Relaxed crystal structures

KMnScSe3 (Cmcm), relaxed in r2SCAN+rVV10:
{"group": "Cmcm", "cell": {"a": 3.978, "b": 14.496, "c": 10.497}, "sites": [["K", "4c", 0, 0.2549, 0.25], ["Mn", "4c", 0, 0.5384, 0.25], ["Sc", "4a", 0, 0, 0], ["Se", "4c", 0, 0.9349, 0.25], ["Se", "8f", 0, 0.3749, 0.5498]]}

K2MnS2 (Ibam), relaxed in r2SCAN+rVV10:
{"group": "Ibam", "cell": {"a": 6.861, "b": 12.577, "c": 6.056}, "sites": [["K", "8j", 0.1564, 0.3527, 0], ["Mn", "4a", 0, 0, 0.25], ["S", "8j", 0.195, 0.1034, 0]]}

K3MnO3I (P63/m), relaxed in r2SCAN+rVV10:
{"group": "P6_3/m", "cell": {"a": 9.382, "c": 4.82}, "sites": [["K", "6h", 0.2826, 0.3456, 0.25], ["Mn", "2b", 0, 0, 0], ["O", "6h", 0.17, 0.0295, 0.25], ["I", "2d", "2/3", "1/3", 0.25]]}

K2MnO3 (Cmcm), relaxed in r2SCAN+rVV10:
{"group": "Cmcm", "cell": {"a": 8.33, "b": 9.548, "c": 4.877}, "sites": [["K", "8g", 0.1896, 0.3424, 0.25], ["Mn", "4a", 0, 0, 0], ["O", "4c", 0, 0.8447, 0.25], ["O", "8g", 0.1538, 0.0749, 0.25]]}

K4MnO3I2 (C2/m), relaxed in r2SCAN+rVV10:
{"group": "C2/m", "cell": {"a": 20.02, "b": 4.819, "c": 13.985, "beta": 118.33}, "sites": [["Mn", "4e", 0.25, 0.25, 0], ["K", "4i", 0.5976, 0, -0.005], ["K", "4i", 0.7585, 0, 0.7922], ["K", "4i", 0.8898, 0, 0.2139], ["K", "4i", 0.6419, 0, 0.3832], ["O", "4i", 0.8243, 0, 0.0034], ["O", "4i", 0.6791, 0, 0.8939], ["O", "4i", 0.7445, 0, 0.1014], ["I", "4i", 0.0571, 0, 0.1827], ["I", "4i", 0.8292, 0, 0.4255]]}

K4MnO3I2 (C2/m), relaxed in r2SCAN+rVV10:
{"group": "C2/m", "cell": {"a": 20.43, "b": 4.839, "c": 13.692, "beta": 113.86}, "sites": [["Mn", "4e", 0.25, 0.25, 0], ["K", "4i", 0.7225, 0, 0.7684], ["K", "4i", 0.9016, 0, 0.1539], ["K", "4i", 0.6304, 0, 1.0754], ["K", "4i", 0.876, 0, 0.546], ["O", "4i", 0.8078, 0, -0.0369], ["O", "4i", 0.767, 0, 0.1154], ["O", "4i", 0.6746, 0, 0.9204], ["I", "2a", 0, 0, 0], ["I", "2d", 0, 0.5, 0.5], ["I", "4i", 0.6993, 0, 0.3532]]}

K3NaMnO3I2 (C2/m), relaxed in r2SCAN+rVV10:
{"group": "C2/m", "cell": {"a": 23.927, "b": 4.839, "c": 14.346, "beta": 135.14}, "sites": [["Mn", "4e", 0.25, 0.25, 0], ["K", "4i", 0.6981, 0, 0.7405], ["K", "4i", 0.9216, 0, 0.2565], ["K", "4i", 0.6312, 0, 1.015], ["Na", "4i", 0.8452, 0, 0.682], ["O", "4i", 0.8103, 0, -0.0037], ["O", "4i", 0.7754, 0, 0.1285], ["O", "4i", 0.6651, 0, 0.878], ["I", "2a", 0, 0, 0], ["I", "2d", 0, 0.5, 0.5], ["I", "4i", 0.7539, 0, 0.3786]]}

K3MnO3I (P63/m), relaxed in r2SCAN:
{"group": "P6_3/m", "cell": {"a": 9.543, "c": 4.844}, "sites": [["K", "6h", 0.2792, 0.3409, 0.25], ["Mn", "2b", 0, 0, 0], ["O", "6h", 0.1669, 0.0289, 0.25], ["I", "2d", "2/3", "1/3", 0.25]]}

K4MnO3I2 (C2/m), relaxed in r2SCAN:
{"group": "C2/m", "cell": {"a": 20.339, "b": 4.845, "c": 14.15, "beta": 117.04}, "sites": [["Mn", "4e", 0.25, 0.25, 0], ["K", "4i", 0.599, 0, 0.9932], ["K", "4i", 0.763, 0, 0.7966], ["K", "4i", 0.884, 0, 0.2096], ["K", "4i", 0.641, 0, 0.3869], ["O", "4i", 0.8232, 0, 0.0038], ["O", "4i", 0.6825, 0, 0.8962], ["O", "4i", 0.7424, 0, 0.0986], ["I", "4i", 0.0553, 0, 0.1878], ["I", "4i", 0.8235, 0, 0.4202]]}

K4MnO3I2 (P21/m), relaxed in r2SCAN+rVV10:
{"group": "P2_1/m", "cell": {"a": 9.241, "b": 4.823, "c": 13.955, "beta": 110.21}, "sites": [["Mn", "2a", 0, 0, 0], ["K", "2e", 0.2279, 0.25, 0.2127], ["K", "2e", 0.6635, 0.25, 0.9649], ["K", "2e", 0.1012, 0.25, 0.8176], ["K", "2e", 0.3618, 0.25, 0.5941], ["O", "2e", 0.1664, 0.25, 0.015], ["O", "2e", 0.9478, 0.25, 0.0885], ["O", "2e", 0.8856, 0.25, 0.8957], ["I", "2e", 0.6154, 0.25, 0.2157], ["I", "2e", 0.7431, 0.25, 0.5916]]}

K4MnO3I2 (C2/m), relaxed in r2SCAN+rVV10:
{"group": "C2/m", "cell": {"a": 26.884, "b": 4.831, "c": 8.863, "beta": 107.81}, "sites": [["Mn", "4e", 0.25, 0.25, 0], ["K", "2a", 0, 0, 0], ["K", "2c", 0, 0, 0.5], ["K", "4i", 0.8591, 0, 0.213], ["K", "4i", 0.7254, 0, 0.649], ["K", "4i", 0.6592, 0, 0.1329], ["O", "4i", 0.7599, 0, 0.1741], ["O", "4i", 0.7935, 0, 0.9324], ["O", "4i", 0.6958, 0, 0.8941], ["I", "4i", 0.878, 0, 0.6224], ["I", "4i", 0.5426, 0, 0.7926]]}
